Relaxed surfaces of SrCdAu5 (I-4m2)

Miller indices refer to the conventional cell with roughly a = 7.3 Å, c = 5.5 Å. A slab's termination, or an adsorbate's site, needn't be the most stable one. Unless it was free, the lattice is the bulk crystal's, which may come from another functional.

A (110) slab (10 Au, 2 Cd and 2 Sr atoms), relaxed in r2SCAN with the first 7 atoms held:
14
Lattice="5.4952 0 0 2.7476 5.1261 0 0 0 23.6608" pbc="T T F"
Sr 0 0 10.835
Au 2.748 1.992 10.835
Au 5.495 3.135 10.835
Au 2.748 0 12.826
Au 1.374 2.563 13.398
Cd 4.121 2.563 13.398
Au 0 0 13.969
Au 0 0 7.837
Cd 1.374 2.563 8.195
Au 2.748 0 8.512
Au 4.121 2.563 8.452
Sr 2.748 0 16.007
Au 5.474 2.022 15.972
Au 2.769 3.104 15.972

A (110) slab (10 Au, 2 Cd and 2 Sr atoms), relaxed in r2SCAN with the first 7 atoms held:
14
Lattice="5.4952 0 0 2.7476 5.1261 0 0 0 23.6608" pbc="T T F"
Au 0 0 6.587
Cd 1.374 2.563 6.945
Au 4.121 2.563 7.202
Au 2.748 0 7.262
Sr 0 0 9.585
Au 2.748 1.992 9.585
Au 5.495 3.135 9.585
Au 2.748 0 11.648
Au 1.374 2.563 12.021
Cd 4.121 2.563 12.164
Au 0 0 12.791
Au 5.501 2.041 14.725
Au 2.742 3.085 14.725
Sr 2.748 0 14.811

A (110) slab (10 Au, 2 Cd and 2 Sr atoms), relaxed in r2SCAN with the first 7 atoms held:
14
Lattice="5.4952 0 0 2.7476 5.1261 0 0 0 23.6608" pbc="T T F"
Sr 2.748 0 6.404
Au 5.474 2.022 6.439
Au 2.769 3.104 6.439
Au 0 0 8.442
Au 1.374 2.563 9.013
Cd 4.121 2.563 9.013
Au 2.748 0 9.585
Sr 0 0 11.604
Au 2.699 1.893 11.604
Au 5.544 3.233 11.604
Au 2.748 0 13.91
Au 4.121 2.563 13.934
Cd 1.374 2.563 14.24
Au 0 0 14.603

A (110) slab with CO2H added as an adsorbate (30 Au, 1 C, 6 Cd, 1 H, 2 O and 6 Sr atoms), relaxed in r2SCAN with the first 21 atoms held:
46
Lattice="8.2429 5.1261 0 -8.2429 5.1261 0 0 0 23.6608" pbc="T T F"
Au 0 0 6.587
Au -2.748 5.126 6.587
Au 2.748 5.126 6.587
Cd -4.121 2.563 6.945
Cd 1.374 2.563 6.945
Cd -1.374 7.689 6.945
Au -1.374 2.563 7.202
Au 4.121 2.563 7.202
Au 1.374 7.689 7.202
Au -5.495 5.126 7.262
Au 0 5.126 7.262
Au 5.495 5.126 7.262
Sr 0 0 9.585
Au -2.748 1.992 9.585
Au 2.748 1.992 9.585
Au 0 3.135 9.585
Sr -2.748 5.126 9.585
Sr 2.748 5.126 9.585
Au 0 7.118 9.585
Au -2.748 8.261 9.585
Au 2.748 8.261 9.585
Au 5.36 5.187 11.643
Au -5.449 5.118 11.689
Au -0.052 5.138 11.705
Au -4.07 2.657 11.942
Au 1.379 2.48 12.003
Au -1.338 7.917 12.014
Cd 1.417 7.606 12.141
Cd -1.351 2.587 12.21
Cd -4.096 7.656 12.153
Au 0.054 0.077 12.78
Au 2.614 4.971 12.805
Au -2.7 5.123 12.837
Au 3.111 7.059 14.525
Au -0.233 8.175 14.499
Au -0.022 2.042 14.808
Au 2.653 2.977 14.797
Au -2.631 3.113 14.848
Sr 5.488 5.071 14.778
Au -2.977 7.059 14.784
Sr -5.612 4.99 14.924
Sr 0.056 5.116 15.048
C 0.538 7.791 16.374
O 0.466 6.738 16.999
O 1.238 8.825 16.964
H 1.582 8.483 17.81

A (110) slab (30 Au, 6 Cd and 6 Sr atoms), relaxed in r2SCAN with the first 21 atoms held:
42
Lattice="8.2429 5.1261 0 -8.2429 5.1261 0 0 0 23.6608" pbc="T T F"
Au 0 0 6.587
Au -2.748 5.126 6.587
Au 2.748 5.126 6.587
Cd -4.121 2.563 6.945
Cd 1.374 2.563 6.945
Cd -1.374 7.689 6.945
Au -1.374 2.563 7.202
Au 4.121 2.563 7.202
Au 1.374 7.689 7.202
Au -5.495 5.126 7.262
Au 0 5.126 7.262
Au 5.495 5.126 7.262
Sr 0 0 9.585
Au -2.748 1.992 9.585
Au 2.748 1.992 9.585
Au 0 3.135 9.585
Sr -2.748 5.126 9.585
Sr 2.748 5.126 9.585
Au 0 7.118 9.585
Au -2.748 8.261 9.585
Au 2.748 8.261 9.585
Au -5.489 5.124 11.663
Au -0.001 5.127 11.662
Au 5.492 5.128 11.66
Au -4.119 2.565 12.012
Au 1.375 2.556 12.014
Au -1.371 7.699 12.011
Cd -1.372 2.564 12.156
Cd -4.118 7.685 12.158
Cd 1.377 7.684 12.156
Au 0.003 0.002 12.78
Au -2.742 5.128 12.786
Au 2.746 5.115 12.781
Au 0.004 2.035 14.728
Au -2.745 3.086 14.725
Au 2.74 3.081 14.728
Au -2.751 7.154 14.734
Au 2.762 7.153 14.718
Au -0.012 8.214 14.717
Sr -5.498 5.116 14.811
Sr 0.004 5.125 14.813
Sr 5.497 5.118 14.806

A (110) slab with CO2H added as an adsorbate (30 Au, 1 C, 6 Cd, 1 H, 2 O and 6 Sr atoms), relaxed in r2SCAN with the first 21 atoms held:
46
Lattice="8.2429 5.1261 0 -8.2429 5.1261 0 0 0 23.6608" pbc="T T F"
Au 0 0 6.587
Au -2.748 5.126 6.587
Au 2.748 5.126 6.587
Cd -4.121 2.563 6.945
Cd 1.374 2.563 6.945
Cd -1.374 7.689 6.945
Au -1.374 2.563 7.202
Au 4.121 2.563 7.202
Au 1.374 7.689 7.202
Au -5.495 5.126 7.262
Au 0 5.126 7.262
Au 5.495 5.126 7.262
Sr 0 0 9.585
Au -2.748 1.992 9.585
Au 2.748 1.992 9.585
Au 0 3.135 9.585
Sr -2.748 5.126 9.585
Sr 2.748 5.126 9.585
Au 0 7.118 9.585
Au -2.748 8.261 9.585
Au 2.748 8.261 9.585
Au 5.495 5.126 11.639
Au -5.487 5.129 11.722
Au -0.009 5.123 11.722
Au -4.125 2.571 11.995
Au 1.374 2.563 11.992
Au -1.37 7.682 11.995
Cd -1.367 2.556 12.109
Cd 4.115 2.57 12.109
Cd 1.374 7.689 12.12
Au -8.223 5.129 12.757
Au -2.748 5.126 12.772
Au 2.728 5.123 12.757
Au 0.03 2.074 14.64
Au -2.755 2.98 14.585
Au 2.717 3.052 14.64
Au -2.74 7.272 14.585
Au 2.722 7.183 14.652
Au 0.025 8.195 14.652
Sr 5.495 5.126 14.791
Sr -5.366 5.121 15.129
Sr -0.13 5.131 15.129
O -3.867 5.092 16.972
O -1.628 5.16 16.972
C -2.748 5.126 17.535
H -2.748 5.126 18.64
